Relaxed crystal structures

Ti4NbWN6 (Cm), relaxed in r2SCAN:
{"group": "Cm", "cell": {"a": 4.264, "b": 12.727, "c": 4.344, "beta": 90.81}, "sites": [["W", "2a", 0.026, 0, 0.024], ["Nb", "2a", 0.4854, 0, 0.4528], ["N", "2a", 0.5192, 0, 0.9493], ["N", "2a", 0.9888, 0, 0.5233], ["Ti", "4b", 0.5022, 0.1671, -0.026], ["Ti", "4b", 0.0022, 0.1637, 0.4609], ["N", "4b", 0.0042, 0.1677, -0.0313], ["N", "4b", 0.502, 0.1711, 0.4712]]}

Ti10NbW3N14 (P1), relaxed in r2SCAN:
{"group": "P1", "cell": {"a": 4.297, "b": 4.276, "c": 14.981, "alpha": 90.03, "beta": 81.95, "gamma": 91.1}, "sites": [["W", "1a", 0.037, 0.037, 0], ["W", "1a", 0.4595, 0.4636, 0.0019], ["N", "1a", 0.5311, 0.9704, -0.0005], ["N", "1a", 0.9652, 0.5301, 0.0035], ["Ti", "1a", 0.4205, 0.0101, 0.1411], ["Ti", "1a", 0.9268, 0.5024, 0.1458], ["N", "1a", 0.9232, 0.0056, 0.1445], ["N", "1a", 0.4224, 0.5056, 0.1454], ["Ti", "1a", 0.8562, 0.0069, 0.2866], ["Ti", "1a", 0.3522, 0.5033, 0.2866], ["N", "1a", 0.3541, 0.0045, 0.2859], ["N", "1a", 0.8534, 0.5055, 0.286], ["Ti", "1a", 0.2758, 0.0027, 0.4305], ["Ti", "1a", 0.7846, 0.5007, 0.4265], ["N", "1a", 0.783, 0.0034, 0.4295], ["N", "1a", 0.2843, 0.502, 0.4255], ["W", "1a", 0.759, 0.0331, 0.5756], ["Nb", "1a", 0.196, 0.4802, 0.5712], ["N", "1a", 0.2579, 0.9819, 0.572], ["N", "1a", 0.6959, 0.5276, 0.5708], ["Ti", "1a", 0.1356, 0.0001, 0.7129], ["Ti", "1a", 0.6457, 0.4924, 0.7136], ["N", "1a", 0.6391, -0.0032, 0.7183], ["N", "1a", 0.1426, 0.4989, 0.7189], ["Ti", "1a", 0.5704, 0.0028, 0.8583], ["Ti", "1a", 0.078, 0.4929, 0.8619], ["N", "1a", 0.0753, -0.0031, 0.8561], ["N", "1a", 0.5746, 0.4979, 0.8573]]}

Ti10TaW2MoN14 (P1), relaxed in r2SCAN:
{"group": "P1", "cell": {"a": 4.293, "b": 4.274, "c": 14.983, "alpha": 90.09, "beta": 81.94, "gamma": 91.04}, "sites": [["W", "1a", 0.037, 0.037, 0], ["Mo", "1a", 0.4608, 0.4632, -0.0002], ["N", "1a", 0.5312, 0.9718, -0.0008], ["N", "1a", 0.9687, 0.5304, 0.0016], ["Ti", "1a", 0.4283, 0.0138, 0.1398], ["Ti", "1a", 0.9347, 0.5063, 0.1435], ["N", "1a", 0.9303, 0.0096, 0.1437], ["N", "1a", 0.4285, 0.5083, 0.1451], ["Ti", "1a", 0.8626, 0.0101, 0.2851], ["Ti", "1a", 0.3571, 0.5068, 0.2867], ["N", "1a", 0.3607, 0.0081, 0.2844], ["N", "1a", 0.8596, 0.509, 0.2845], ["Ti", "1a", 0.2824, 0.0064, 0.4275], ["Ti", "1a", 0.79, 0.504, 0.425], ["N", "1a", 0.7882, 0.0076, 0.4283], ["N", "1a", 0.2892, 0.506, 0.426], ["W", "1a", 0.7614, 0.0384, 0.5756], ["Ta", "1a", 0.2023, 0.4884, 0.5698], ["N", "1a", 0.2616, 0.9887, 0.5704], ["N", "1a", 0.7011, 0.5342, 0.5694], ["Ti", "1a", 0.138, 0.0057, 0.7125], ["Ti", "1a", 0.6498, 0.4957, 0.7125], ["N", "1a", 0.6415, 0.0008, 0.7181], ["N", "1a", 0.148, 0.5045, 0.7163], ["Ti", "1a", 0.5746, 0.0095, 0.8588], ["Ti", "1a", 0.0825, 0.501, 0.8607], ["N", "1a", 0.0786, 0.0042, 0.8558], ["N", "1a", 0.5788, 0.5036, 0.8547]]}

Ti10NbW2MoN14 (P1), relaxed in r2SCAN:
{"group": "P1", "cell": {"a": 4.292, "b": 4.289, "c": 14.962, "alpha": 90.18, "beta": 81.68, "gamma": 91.11}, "sites": [["W", "1a", 0.037, 0.037, 0], ["W", "1a", 0.4625, 0.4621, -0.0016], ["N", "1a", 0.5309, 0.9682, -0.0011], ["N", "1a", 0.9691, 0.5304, -0.0018], ["Ti", "1a", 0.4233, 0.0034, 0.1406], ["Ti", "1a", 0.9341, 0.4932, 0.1399], ["N", "1a", 0.927, -0.0019, 0.1435], ["N", "1a", 0.4281, 0.4987, 0.1426], ["Ti", "1a", 0.8585, 0.0004, 0.2838], ["Ti", "1a", 0.3557, 0.4973, 0.2841], ["N", "1a", 0.3568, -0.0017, 0.2838], ["N", "1a", 0.8564, 0.4986, 0.284], ["Ti", "1a", 0.2751, -0.0008, 0.4284], ["Ti", "1a", 0.7842, 0.4906, 0.4291], ["N", "1a", 0.7846, -0.0028, 0.4235], ["N", "1a", 0.2858, 0.4983, 0.4236], ["Mo", "1a", 0.759, 0.0437, 0.5679], ["Nb", "1a", 0.1957, 0.4827, 0.5697], ["N", "1a", 0.2512, 0.9834, 0.5701], ["N", "1a", 0.6959, 0.5371, 0.5704], ["Ti", "1a", 0.136, 0.0018, 0.7108], ["Ti", "1a", 0.6423, 0.4931, 0.7107], ["N", "1a", 0.6409, 0.0004, 0.7152], ["N", "1a", 0.1386, 0.5003, 0.7161], ["Ti", "1a", 0.5649, 0.0076, 0.858], ["Ti", "1a", 0.0744, 0.4963, 0.8565], ["N", "1a", 0.0714, 0.0012, 0.8548], ["N", "1a", 0.5706, 0.5016, 0.854]]}
